Relaxed point defects in Sr2GeO4 (Pna21)

Each is one defect in a periodic cell, named by the atoms that it adds and removes. Nearby atoms may have rearranged, and its site needn't be the most stable one. Unless it was free, the lattice is the bulk crystal's, which may come from another functional.

One interstitial Fe atom (FeGe16O64Sr32, charge +2, atomic moments summing to 3.9 μB), loosely relaxed in r2SCAN:
113
Lattice="0 5.8769 -9.9359 0 -5.8769 -9.9359 -14.3062 0 0" pbc="T T T"
O -11.439 0.74 -18.539
O -6.741 0.151 -17.649
O -0.095 -0.321 -17.247
Sr -9.01 1.326 -17.185
Sr -1.847 1.588 -17.117
O -3.618 -0.021 -16.262
Sr -12.51 0.855 -16.231
Sr -5.443 1.739 -16.236
O -10.177 -0.161 -15.602
Ge -10.924 -1.694 -15.042
Ge -3.816 -1.281 -15.035
Sr -7.761 -1.593 -14.939
Sr -0.697 -1.371 -14.899
O -0.633 1.198 -14.907
O -7.811 1.633 -14.865
O -12.599 -1.222 -14.755
O -5.41 -1.932 -14.677
O -12.327 1.888 -13.881
O -5.199 0.907 -13.812
O -10.011 3.659 -13.588
O -10.028 -2.036 -13.534
O -2.894 -0.895 -13.543
Sr -2.933 1.665 -13.473
Sr -10.044 1.127 -13.406
Ge -6.852 1.321 -13.386
Ge -14.003 1.562 -13.443
O -7.603 -0.13 -12.657
O -0.384 3.027 -12.659
O -0.398 -2.837 -12.618
O -14.234 0.218 -12.324
O -7.048 2.688 -12.295
O -7.051 -3.223 -12.223
Sr -12.476 -1.623 -12.23
Sr -5.312 -1.352 -12.175
Sr -12.444 4.259 -12.204
Sr -5.298 4.549 -12.164
O -3.551 -2.982 -11.29
Sr -8.802 -1.753 -11.256
Sr -1.77 -1.174 -11.293
O -3.515 2.879 -11.302
Sr -8.846 4.107 -11.266
O -10.715 -0.064 -11.194
Sr -1.785 4.693 -11.193
O -11.506 -3.257 -10.685
O -11.329 2.7 -10.74
O -4.171 0.18 -10.649
Ge -10.547 -4.652 -10.083
Ge -10.473 1.282 -10.057
Sr -13.662 1.439 -10.11
Ge -3.312 1.638 -10.054
Sr -13.659 -4.668 -9.981
Ge -3.361 -4.213 -10.029
Sr -6.52 -4.267 -9.923
O -6.499 -1.707 -9.863
O -13.667 -1.137 -9.898
Sr -6.472 1.626 -9.949
O -6.506 4.193 -9.896
O -13.676 4.525 -9.925
O -1.735 -4.825 -9.711
O -8.974 -3.925 -9.735
O -1.7 0.996 -9.692
O -8.871 1.934 -9.742
O -1.981 -1.977 -8.829
Sr -11.28 -1.608 -8.846
O -9.051 -0.865 -8.83
O -1.972 3.856 -8.818
O -9.105 4.928 -8.835
O -11.402 0.936 -8.564
O -4.235 2.05 -8.573
Sr -11.349 4.073 -8.585
O -4.256 -3.752 -8.541
Ge -0.335 -1.581 -8.512
Sr -4.263 -1.185 -8.516
Sr -4.25 4.62 -8.485
Ge -7.419 -1.324 -8.382
Ge -0.298 4.211 -8.423
Ge -7.442 4.541 -8.419
O -13.816 -3.101 -7.821
O -13.874 2.721 -7.762
O -6.633 0.126 -7.701
O -7.199 3.209 -7.295
O -7.302 -2.667 -7.248
Sr -8.918 1.344 -7.212
Sr -1.847 1.59 -7.202
O -14.263 -0.556 -7.087
O -11.058 -2.771 -6.488
Fe -13.046 -2.055 -6.447
O -10.679 2.96 -6.354
O -3.574 -0.039 -6.309
Sr -12.548 1.289 -6.306
Sr -5.391 1.762 -6.28
O -2.945 3.142 -5.691
O -2.792 -2.687 -5.551
O -9.969 -0.188 -5.572
Ge -10.816 -1.65 -5.104
Ge -3.789 -1.278 -5.067
Sr -7.703 -1.637 -4.903
O -12.549 -1.131 -4.866
O -0.626 1.344 -4.944
O -7.775 1.739 -4.91
O -5.367 -1.975 -4.758
Sr -0.828 -1.173 -4.606
O -5.192 0.928 -3.869
O -12.302 1.846 -3.839
O -2.976 -0.792 -3.524
Sr -9.98 1.286 -3.491
Sr -2.95 1.766 -3.526
Ge -6.842 1.342 -3.443
Ge -13.994 1.597 -3.442
O -7.606 -0.129 -2.761
O -14.283 0.17 -2.428
O -10.679 -0.028 -1.397
O -4.232 0.192 -0.627

One interstitial Fe atom (FeGe16O64Sr32, charge +4, atomic moments summing to 3.8 μB), loosely relaxed in r2SCAN:
113
Lattice="0 5.8769 -9.9359 0 -5.8769 -9.9359 -14.3062 0 0" pbc="T T T"
O -11.403 0.759 -18.501
O -6.712 0.205 -17.739
O -0.177 -0.26 -17.224
Sr -9 1.052 -17.177
Sr -12.633 1.042 -16.388
O -3.618 0.018 -16.276
Sr -5.413 1.72 -16.244
O -10.023 -0.282 -15.525
Ge -10.95 -1.718 -15
Ge -3.784 -1.242 -15.039
Sr -0.662 -1.333 -14.935
O -0.508 1.318 -14.919
O -7.76 1.597 -14.874
Sr -7.746 -1.695 -14.785
O -12.549 -1.019 -14.75
O -5.369 -1.913 -14.659
O -12.191 2.111 -14.072
O -5.16 0.916 -13.795
O -2.835 -0.804 -13.576
O -10.072 -2.113 -13.48
Ge -13.915 1.717 -13.461
Sr -2.9 1.734 -13.545
O -9.999 3.652 -13.497
Sr -9.908 0.972 -13.37
Ge -6.814 1.293 -13.384
O -0.436 -2.738 -12.702
O -0.247 3.194 -12.734
O -7.603 -0.114 -12.602
O -7.108 -3.144 -12.355
O -7.059 2.728 -12.364
Sr -12.501 -1.625 -12.256
O -13.986 0.405 -12.31
Sr -5.279 -1.349 -12.199
Sr -12.509 4.494 -11.978
O -3.491 2.892 -11.365
O -3.535 -2.942 -11.32
Sr -8.893 -1.845 -11.265
Sr -1.732 -1.162 -11.309
Sr -1.76 4.738 -11.276
O -10.724 -0.086 -11.175
Sr -8.891 4.077 -11.157
O -11.346 2.736 -10.67
O -11.49 -3.189 -10.644
O -4.307 0.236 -10.637
Sr -6.567 -4.449 -10.104
Ge -3.415 -4.174 -10.053
Ge -3.353 1.665 -10.094
Ge -10.546 -4.587 -10.042
Sr -13.784 -4.501 -9.961
O -13.785 -1.166 -9.952
Ge -10.525 1.274 -10.049
Sr -13.722 1.409 -9.983
Sr -6.429 1.671 -10.029
O -6.643 -1.863 -9.855
O -6.504 4.183 -9.904
O -13.661 4.694 -9.873
O -1.774 0.95 -9.76
O -8.855 1.77 -9.768
O -1.838 -4.888 -9.692
O -8.968 -3.888 -9.632
O -1.966 -2.072 -8.864
O -1.933 3.818 -8.907
Sr -11.729 -1.625 -8.822
O -9.087 4.773 -8.716
O -4.355 -3.703 -8.592
Sr -4.12 -1.153 -8.554
O -11.44 0.881 -8.561
O -4.242 2.134 -8.61
O -9.157 -0.844 -8.515
Sr -11.433 4.076 -8.493
Sr -4.162 4.678 -8.525
Ge -0.356 -1.578 -8.428
Ge -7.336 -1.25 -8.404
Ge -0.317 4.286 -8.426
Ge -7.367 4.526 -8.391
O -13.761 -3.014 -7.817
O -6.577 0.185 -7.812
O -13.818 2.845 -7.74
O -0.097 -0.268 -7.289
Sr -1.831 1.634 -7.251
Sr -1.856 -4.241 -7.235
Sr -8.888 1.568 -7.24
O -7.108 3.256 -7.206
O -7.771 -2.442 -7.073
Fe -9.469 -1.674 -6.943
O -3.559 -0.011 -6.367
O -10.677 -2.887 -6.326
Sr -12.638 1.208 -6.323
Sr -5.306 1.791 -6.287
O -10.739 2.893 -6.281
O -9.877 -0.411 -5.897
O -2.925 3.182 -5.71
O -2.781 -2.675 -5.649
Ge -3.746 -1.263 -5.131
O -0.638 1.318 -4.953
O -5.349 -1.954 -4.868
Sr -0.656 -1.223 -4.942
O -7.888 1.56 -4.904
Ge -11.316 -2.264 -4.712
O -12.445 -0.951 -4.702
Sr -7.68 -1.71 -4.517
O -5.222 0.923 -3.889
O -12.355 1.996 -3.885
O -2.9 -0.803 -3.611
Sr -10.144 1.156 -3.595
Sr -2.938 1.757 -3.567
Ge -6.87 1.322 -3.45
Ge -14.03 1.663 -3.465
O -7.539 -0.093 -2.569
Sr -5.203 -1.325 -2.261
O -14.274 0.335 -2.332
O -10.599 0.056 -1.374
O -4.289 0.245 -0.698

One interstitial Fe atom (FeGe16O64Sr32, atomic moments summing to 2 μB), loosely relaxed in r2SCAN:
113
Lattice="0 5.8769 -9.9359 0 -5.8769 -9.9359 -14.3062 0 0" pbc="T T T"
O -11.376 0.813 -18.491
O -6.77 0.151 -17.616
Sr -9.008 1.365 -17.157
O -0.001 -0.43 -17.102
Sr -1.688 1.355 -17.051
O -3.629 -0.036 -16.289
Sr -5.479 1.757 -16.269
Sr -12.504 1.114 -16.181
O -10.07 -0.167 -15.54
Ge -3.794 -1.306 -15.064
Ge -10.927 -1.646 -14.998
Sr -7.803 -1.629 -14.917
O -7.796 1.74 -14.88
O -5.409 -1.939 -14.753
Sr -0.631 -1.375 -14.835
O -0.662 1.169 -14.771
O -12.544 -1.057 -14.633
O -5.218 0.931 -13.833
O -12.374 2.005 -13.768
O -2.917 -0.856 -13.566
O -10.007 -2.142 -13.543
Sr -10.073 1.264 -13.461
Sr -2.951 1.713 -13.466
Ge -6.87 1.361 -13.404
Ge -14.018 1.582 -13.31
O -0.525 -2.852 -12.734
O -7.645 -0.104 -12.729
O -0.492 3.061 -12.668
O -7.06 -3.173 -12.363
Sr -5.362 -1.295 -12.275
O -7.049 2.715 -12.285
Sr -12.498 -1.647 -12.162
O -14.185 0.242 -12.177
Sr -12.489 4.285 -12.132
O -3.668 -2.935 -11.33
Sr -8.948 -1.752 -11.271
O -10.776 0.042 -11.315
O -3.543 2.98 -11.305
Sr -8.908 4.143 -11.264
Sr -1.765 -1.188 -11.239
Sr -1.752 4.76 -11.192
O -4.32 0.33 -10.738
O -11.29 2.796 -10.686
O -11.377 -3.116 -10.583
Ge -10.481 1.309 -10.108
Ge -3.366 1.708 -10.082
Ge -10.516 -4.593 -10.049
Sr -13.665 -4.435 -9.97
Sr -6.524 -4.291 -10.045
Ge -3.371 -4.066 -9.981
O -6.712 -1.702 -9.966
Sr -6.506 1.73 -9.984
O -13.936 -1.584 -9.908
O -6.513 4.3 -9.907
O -13.687 4.701 -9.872
O -8.882 -4 -9.757
Sr -13.636 1.059 -9.784
O -8.84 1.873 -9.832
O -1.768 1.058 -9.744
O -1.763 -4.732 -9.639
O -2.444 -1.985 -9.091
Sr -4.651 -1.106 -8.768
O -9.248 -0.954 -8.827
O -1.972 3.945 -8.773
O -9.14 4.87 -8.828
O -4.469 -3.769 -8.591
O -11.324 0.98 -8.579
O -4.274 2.118 -8.589
Sr -4.252 4.729 -8.555
Sr -11.42 4.14 -8.546
Sr -11.508 -1.681 -8.421
Ge -7.592 -1.322 -8.443
Ge -0.275 4.223 -8.406
Ge -7.468 4.564 -8.413
Ge -0.254 -1.738 -8.197
O -6.771 0.164 -7.841
O -13.867 2.699 -7.81
O -13.724 -3.287 -7.743
O -13.611 -0.37 -7.533
O -7.29 -2.593 -7.264
Fe -2.326 -1.724 -7.321
Sr -9.002 1.365 -7.275
O -7.211 3.194 -7.341
Sr -1.826 1.582 -7.236
O -3.696 -0.212 -6.496
Sr -5.434 1.757 -6.354
O -10.774 -2.902 -6.295
Sr -12.48 1.241 -6.252
O -10.72 3.025 -6.341
O -10.042 -0.189 -5.674
O -2.907 3.103 -5.662
O -2.752 -2.592 -5.608
Ge -10.921 -1.633 -5.071
Ge -3.828 -1.217 -5.021
O -0.565 1.238 -5.021
O -7.765 1.648 -4.995
Sr -7.773 -1.595 -4.939
Sr -0.54 -1.304 -4.791
O -5.355 -2.006 -4.69
O -12.485 -0.956 -4.635
O -5.175 0.896 -3.963
O -12.345 2.006 -3.773
O -9.98 -2.074 -3.607
O -2.879 -0.729 -3.6
Sr -10.06 1.193 -3.544
Ge -6.83 1.338 -3.512
Ge -14.023 1.585 -3.482
Sr -2.932 1.786 -3.468
O -7.56 -0.098 -2.734
O -14.303 0.227 -2.397
Sr -5.308 -1.288 -2.219
O -10.711 0.057 -1.38
O -4.147 0.281 -0.701

One interstitial Fe atom (FeGe16O64Sr32, charge -2, atomic moments summing to 2 μB), loosely relaxed in r2SCAN:
113
Lattice="0 5.8769 -9.9359 0 -5.8769 -9.9359 -14.3062 0 0" pbc="T T T"
O -0.051 -0.403 -17.058
O -7.011 -0.073 -17.088
Sr -9.025 1.387 -17.131
Sr -1.762 1.459 -17.019
O -3.601 -0.246 -16.351
Sr -5.427 1.666 -16.206
Sr -12.541 1.119 -16.139
O -10.139 -0.095 -15.5
O -3.19 2.504 -15.357
Ge -10.94 -1.608 -14.978
Sr -7.791 -1.558 -15.001
Ge -3.812 -1.414 -15.047
Sr -0.695 -1.349 -14.778
O -7.797 1.882 -14.805
O -5.461 -1.939 -14.739
O -0.593 1.177 -14.734
O -12.589 -1.109 -14.629
O -5.248 0.957 -13.723
O -12.337 1.986 -13.72
O -10.021 -2.105 -13.534
O -2.966 -0.905 -13.535
Sr -10.041 1.337 -13.445
Ge -6.889 1.44 -13.335
Ge -13.984 1.576 -13.257
Sr -2.9 1.566 -13.259
O -0.511 -2.847 -12.65
O -7.727 -0.023 -12.734
O -0.398 3.065 -12.589
O -7.189 -3.087 -12.464
Sr -5.405 -1.259 -12.281
O -6.952 2.811 -12.218
Sr -12.53 -1.636 -12.14
O -14.228 0.229 -12.136
Sr -12.466 4.345 -12.104
O -3.781 -2.899 -11.289
Sr -8.995 -1.697 -11.301
O -10.854 0.075 -11.315
O -3.552 2.952 -11.258
Sr -8.84 4.212 -11.271
Sr -1.734 4.708 -11.2
Sr -1.825 -1.257 -11.092
O -11.221 2.87 -10.723
O -11.386 -3.094 -10.56
O -4.36 0.306 -10.606
Sr -6.541 -4.39 -10.315
Ge -10.473 1.357 -10.148
Ge -10.522 -4.575 -10.041
O -6.813 -1.778 -10.045
Ge -3.397 1.704 -9.991
O -8.796 1.818 -9.962
Sr -13.747 -4.364 -9.886
Ge -3.324 -4.043 -9.948
Sr -6.45 1.829 -9.885
O -6.491 4.686 -9.855
O -8.869 -4.033 -9.754
O -13.997 -1.587 -9.807
O -13.621 4.793 -9.847
Sr -13.641 1.023 -9.735
O -1.789 1.019 -9.726
O -1.784 -4.914 -9.581
O -2.595 -2.448 -8.996
Sr -4.742 -1.426 -8.815
O -9.301 -0.988 -8.834
O -1.89 3.87 -8.795
O -9.137 4.814 -8.81
O -4.643 -4.19 -8.699
Sr -4.137 4.884 -8.719
O -11.274 1.096 -8.59
O -4.306 2.379 -8.617
O -11.375 -5.033 -8.54
Ge -7.639 -1.378 -8.502
Sr -11.41 4.134 -8.545
Sr -11.536 -1.708 -8.39
Ge -0.229 4.28 -8.405
Ge -7.458 4.58 -8.349
Ge -0.279 -1.655 -8.019
O -6.816 0.093 -7.892
O -13.758 2.767 -7.835
O -13.755 -3.253 -7.652
O -7.144 3.021 -7.595
O -13.421 -0.358 -7.523
O -7.293 -2.651 -7.331
Fe -2.445 -1.234 -7.308
Sr -8.99 1.358 -7.345
O -3.684 0.075 -7.204
Sr -1.798 1.732 -7.222
Sr -5.365 1.658 -6.42
O -10.777 -2.883 -6.258
O -10.661 3.074 -6.319
Sr -12.439 1.298 -6.227
O -10.035 -0.147 -5.703
O -2.919 2.966 -5.507
Ge -3.533 -1.596 -5.305
Ge -10.883 -1.589 -5.057
Sr -7.694 -1.503 -5.065
O -7.768 1.652 -5.085
O -5.3 -1.713 -5.02
O -0.478 1.306 -5.027
Sr -0.5 -1.263 -4.755
O -12.439 -0.916 -4.588
O -5.171 1.041 -3.924
O -2.843 -1.004 -3.701
O -12.31 2.006 -3.689
O -9.926 -2 -3.602
Sr -10.013 1.222 -3.553
Ge -6.842 1.427 -3.588
Ge -14.004 1.619 -3.453
Sr -2.954 1.604 -3.321
O -7.524 -0.012 -2.757
Sr -5.15 -1.243 -2.464
O -0.046 0.235 -2.42
O -10.676 0.092 -1.389
O -3.916 0.329 -1.024

One interstitial Fe atom (FeGe16O64Sr32, charge -4, atomic moments summing to 2 μB), loosely relaxed in r2SCAN:
113
Lattice="0 5.8769 -9.9359 0 -5.8769 -9.9359 -14.3062 0 0" pbc="T T T"
O -11.179 0.719 -18.464
O -6.541 0.028 -17.733
Sr -8.89 1.127 -17.214
O -0.157 -0.376 -16.99
O -3.579 -0.037 -16.256
Sr -12.334 0.919 -16.272
Sr -5.382 1.724 -16.21
O -10.038 -0.49 -15.641
Ge -3.835 -1.271 -15.013
Ge -11.056 -1.902 -14.908
Sr -7.908 -1.732 -14.894
O -7.706 1.467 -14.902
Sr -0.521 -1.409 -14.767
O -5.502 -1.77 -14.703
O -0.761 1.155 -14.723
O -12.435 -0.809 -14.551
O -12.321 -3.343 -14.082
O -5.128 1.019 -13.724
Sr -10.1 1.219 -13.714
O -12.359 1.997 -13.716
O -9.97 -2.228 -13.497
O -2.896 -0.941 -13.512
Sr -2.867 1.702 -13.456
Ge -6.832 1.232 -13.372
Ge -14.022 1.611 -13.369
O -7.508 -0.244 -12.647
O -0.446 3.101 -12.647
O -0.143 -2.809 -12.501
O -7.059 -3.273 -12.268
O -7.192 2.602 -12.319
Sr -5.283 -1.423 -12.188
O -14.169 0.278 -12.217
Sr -12.45 4.283 -12.159
Sr -12.393 -1.505 -12.117
O -10.548 0.093 -11.428
O -3.668 2.967 -11.356
O -3.437 -2.952 -11.256
Sr -8.868 -1.841 -11.302
Sr -8.949 4.091 -11.337
Sr -1.78 4.722 -11.205
Sr -1.556 -1.212 -11.136
O -11.391 -3.184 -10.608
O -4.438 0.239 -10.604
O -11.322 2.782 -10.64
Ge -3.468 1.677 -10.168
Ge -10.484 -4.631 -10.072
Sr -13.823 -4.15 -10.068
O -1.833 1.104 -10.115
Ge -10.464 1.293 -10.135
Ge -3.354 -4.216 -10.016
Sr -13.682 1.395 -9.96
O -13.749 5.001 -9.985
Sr -6.497 -4.302 -9.947
O -6.476 -1.778 -9.937
Sr -6.543 1.564 -9.941
O -6.393 4.082 -9.945
O -8.864 -3.983 -9.783
O -13.624 -1.316 -9.8
O -8.882 1.946 -9.705
O -1.81 -4.892 -9.531
O -9.036 -0.976 -8.877
O -8.952 4.896 -8.925
O -1.817 3.865 -8.803
O -1.83 -1.818 -8.729
O -11.348 0.8 -8.677
O -4.329 -3.742 -8.596
O -4.233 2.14 -8.603
Sr -11.359 -1.73 -8.513
Ge -7.387 -1.411 -8.452
Sr -4.149 -1.239 -8.533
Sr -11.2 4.083 -8.464
Ge -7.322 4.444 -8.473
Sr -4.124 4.7 -8.514
Ge -0.163 4.432 -8.444
Ge -0.185 -1.224 -8.092
O -0.185 0.575 -7.958
O -13.431 3.073 -7.976
O -13.594 -3.602 -7.751
O -6.641 0.067 -7.772
O -7.209 -2.79 -7.371
Sr -1.977 1.804 -7.307
O -7.214 3.106 -7.333
Sr -9.012 1.211 -7.241
Sr -1.628 -4.151 -7.116
Fe -13.289 -2.23 -6.462
Sr -12.648 1.171 -6.449
O -3.6 -0.058 -6.346
Sr -5.424 1.725 -6.254
O -10.696 2.834 -6.316
O -10.181 -3.21 -6.031
O -10.199 -0.366 -5.837
O -3.168 -2.853 -5.668
O -3.148 3.073 -5.656
Ge -11.223 -1.851 -5.318
Sr -8.09 -1.824 -5.079
Ge -3.924 -1.325 -5.14
O -0.609 1.71 -5.061
O -7.809 1.575 -4.968
O -5.603 -1.798 -4.867
Sr -0.686 -1.037 -4.629
O -12.839 0.114 -3.899
O -5.205 0.999 -3.818
Sr -10.383 0.978 -3.713
O -10.289 -1.935 -3.635
O -3.049 -0.944 -3.629
Ge -13.87 1.61 -3.559
Ge -6.916 1.256 -3.461
Sr -2.815 1.677 -3.492
O -7.625 -0.215 -2.755
O -0.714 0.52 -2.573
Sr -5.375 -1.361 -2.32
O -10.673 0.019 -1.387
O -4.228 0.221 -0.715

One interstitial Fe atom (FeGe16O64Sr32, charge -3, atomic moments summing to 2.9 μB), loosely relaxed in r2SCAN:
113
Lattice="0 5.8769 -9.9359 0 -5.8769 -9.9359 -14.3062 0 0" pbc="T T T"
O -7.005 -0.091 -17.064
Sr -9.018 1.372 -17.125
O -0.051 -0.347 -17.049
Sr -1.776 1.524 -17.016
O -3.586 -0.247 -16.341
Sr -5.408 1.666 -16.184
Sr -12.554 1.16 -16.148
O -10.149 -0.084 -15.486
O -3.169 2.54 -15.333
Ge -3.784 -1.439 -15.056
Ge -10.932 -1.604 -14.97
Sr -7.759 -1.592 -15.006
Sr -0.697 -1.304 -14.758
O -7.839 1.843 -14.793
O -5.428 -1.981 -14.744
O -0.582 1.23 -14.745
O -12.593 -1.14 -14.637
O -5.268 0.912 -13.721
O -12.317 1.958 -13.716
O -10.03 -2.098 -13.513
O -2.955 -0.896 -13.544
Sr -10.035 1.335 -13.42
Ge -6.9 1.423 -13.336
Ge -13.97 1.574 -13.26
Sr -2.942 1.605 -13.219
O -0.509 -2.855 -12.65
O -7.726 -0.044 -12.717
O -7.149 -3.103 -12.492
O -0.361 3.046 -12.542
Sr -5.384 -1.264 -12.292
O -14.221 0.188 -12.193
O -7.008 2.78 -12.208
Sr -12.53 -1.655 -12.137
Sr -12.48 4.373 -12.102
O -3.777 -2.894 -11.288
Sr -8.983 -1.704 -11.286
O -10.858 0.068 -11.282
Sr -8.845 4.223 -11.252
O -3.584 2.925 -11.216
Sr -1.757 4.649 -11.177
Sr -1.831 -1.224 -11.083
O -11.236 2.868 -10.732
O -4.35 0.3 -10.624
O -11.384 -3.087 -10.543
Sr -6.529 -4.399 -10.327
Ge -10.47 1.369 -10.138
Ge -10.532 -4.573 -10.027
O -6.811 -1.799 -10.04
O -8.795 1.832 -9.957
Sr -13.814 -4.323 -9.865
Ge -3.31 -4.051 -9.943
O -1.73 1.146 -9.873
Ge -3.417 1.681 -9.902
Sr -6.446 1.797 -9.917
O -6.517 4.721 -9.859
O -8.87 -4.044 -9.758
O -13.987 -1.566 -9.842
Sr -13.623 1.068 -9.795
O -13.62 4.828 -9.839
O -1.819 -5.017 -9.558
O -2.542 -2.548 -9.011
Sr -4.695 -1.459 -8.865
O -9.275 -0.992 -8.806
O -9.135 4.804 -8.781
O -4.65 -4.189 -8.699
O -4.439 2.538 -8.704
O -1.871 3.858 -8.731
Sr -4.108 4.931 -8.722
O -11.244 1.137 -8.568
O -11.379 -5.028 -8.523
Ge -7.609 -1.397 -8.483
Sr -11.411 4.123 -8.53
Sr -11.549 -1.672 -8.397
Ge -0.216 4.325 -8.387
Ge -7.447 4.568 -8.337
Ge -0.304 -1.553 -8.044
O -6.775 0.069 -7.878
O -3.51 0.33 -7.778
O -13.685 2.832 -7.832
O -13.768 -3.161 -7.643
O -13.415 -0.255 -7.613
O -7.141 3.007 -7.585
O -7.289 -2.665 -7.303
Fe -2.48 -1.159 -7.325
Sr -8.969 1.346 -7.332
Sr -1.647 1.718 -7.226
Sr -5.242 1.62 -6.528
O -10.763 -2.869 -6.266
O -10.634 3.071 -6.298
Sr -12.423 1.293 -6.207
O -10.116 -0.118 -5.69
O -2.879 2.945 -5.517
Ge -3.663 -1.575 -5.269
Ge -10.926 -1.587 -5.056
O -7.794 1.637 -5.084
Sr -7.72 -1.546 -5.023
O -0.462 1.272 -5.021
O -5.401 -1.919 -4.802
Sr -0.607 -1.316 -4.723
O -12.52 -0.991 -4.621
O -5.167 0.979 -4.008
O -9.96 -1.977 -3.598
O -2.883 -1.089 -3.609
Ge -6.818 1.403 -3.622
O -12.31 1.95 -3.647
Sr -9.988 1.228 -3.542
Ge -14.017 1.595 -3.441
Sr -2.97 1.537 -3.303
O -7.53 -0.004 -2.755
Sr -5.168 -1.303 -2.396
O -0.095 0.223 -2.406
O -10.677 0.094 -1.376
O -3.945 0.357 -1.041

One interstitial Fe atom (FeGe16O64Sr32, charge -1, atomic moments summing to 2.9 μB), loosely relaxed in r2SCAN:
113
Lattice="0 5.8769 -9.9359 0 -5.8769 -9.9359 -14.3062 0 0" pbc="T T T"
O -6.845 0.095 -17.444
O -0.053 -0.414 -17.086
Sr -9.002 1.368 -17.138
Sr -1.716 1.445 -17.102
O -3.591 -0.062 -16.266
Sr -12.527 1.126 -16.187
Sr -5.467 1.745 -16.248
O -10.09 -0.125 -15.514
Ge -10.933 -1.613 -14.986
Ge -3.794 -1.315 -15.03
Sr -7.804 -1.607 -14.944
O -5.427 -1.915 -14.753
Sr -0.672 -1.323 -14.794
O -0.681 1.238 -14.775
O -7.818 1.788 -14.844
O -12.568 -1.064 -14.637
O -5.227 0.967 -13.801
O -12.387 2.003 -13.763
O -10.014 -2.119 -13.536
O -2.943 -0.819 -13.528
Sr -2.949 1.715 -13.474
Sr -10.087 1.314 -13.447
Ge -6.882 1.391 -13.38
Ge -14.031 1.591 -13.298
O -0.548 -2.858 -12.731
O -7.657 -0.088 -12.738
O -0.488 3.067 -12.635
O -7.092 -3.145 -12.405
Sr -5.369 -1.278 -12.263
Sr -12.523 -1.646 -12.158
O -14.227 0.231 -12.194
O -7.024 2.733 -12.242
Sr -12.496 4.318 -12.12
O -3.737 -2.942 -11.351
Sr -8.942 -1.731 -11.29
O -10.797 0.051 -11.286
O -3.555 2.924 -11.3
Sr -8.887 4.156 -11.273
Sr -1.796 -1.245 -11.151
Sr -1.774 4.742 -11.178
O -11.185 2.844 -10.786
O -11.361 -3.13 -10.615
O -4.334 0.284 -10.623
Ge -10.51 -4.603 -10.054
Sr -6.525 -4.357 -10.145
Ge -10.432 1.358 -10.139
O -6.717 -1.757 -9.979
Ge -3.361 1.687 -10.04
Sr -13.716 -4.407 -9.949
Ge -3.33 -4.022 -9.949
O -13.92 -1.575 -9.918
Sr -6.443 1.779 -9.929
O -8.771 1.859 -9.887
O -6.475 4.418 -9.883
O -13.659 4.702 -9.852
Sr -13.603 1.033 -9.771
O -8.881 -3.997 -9.74
O -1.77 1.004 -9.719
O -1.781 -4.904 -9.635
O -2.577 -2.429 -9.085
O -9.223 -0.917 -8.837
O -1.957 3.89 -8.78
O -9.133 4.847 -8.835
Sr -4.654 -1.29 -8.742
O -11.372 -5.058 -8.557
O -4.586 -4.046 -8.63
O -11.253 1.181 -8.586
O -4.243 2.197 -8.564
Sr -11.41 4.098 -8.567
Sr -4.191 4.869 -8.605
Sr -11.436 -1.746 -8.454
Ge -7.573 -1.323 -8.461
Ge -0.275 4.235 -8.398
Ge -7.461 4.566 -8.391
Ge -0.15 -1.622 -8.131
O -6.735 0.153 -7.865
O -13.854 2.71 -7.806
O -13.723 -3.269 -7.745
O -13.264 -0.393 -7.611
O -7.196 3.143 -7.394
O -7.291 -2.584 -7.263
Fe -2.256 -1.548 -7.334
Sr -8.996 1.372 -7.301
Sr -1.84 1.64 -7.214
O -3.704 -0.203 -6.522
Sr -5.408 1.762 -6.367
O -10.764 -2.891 -6.279
O -10.687 3.062 -6.324
Sr -12.456 1.277 -6.24
O -3.005 -2.745 -5.734
O -10.082 -0.151 -5.686
O -2.903 3.08 -5.568
Ge -10.949 -1.602 -5.08
Ge -3.876 -1.283 -5.097
Sr -7.815 -1.56 -4.972
O -0.547 1.213 -5.033
O -7.774 1.638 -5.02
Sr -0.566 -1.329 -4.783
O -5.45 -1.938 -4.711
O -12.514 -0.954 -4.611
O -5.179 0.923 -3.979
O -2.898 -0.852 -3.674
O -12.353 1.999 -3.738
O -9.983 -2.024 -3.624
Sr -10.059 1.218 -3.541
Ge -6.832 1.357 -3.537
Ge -14.039 1.583 -3.484
Sr -2.956 1.696 -3.388
O -7.544 -0.066 -2.718
O -0.046 0.233 -2.396
Sr -5.28 -1.283 -2.244
O -10.686 0.057 -1.391
O -4.053 0.31 -0.856
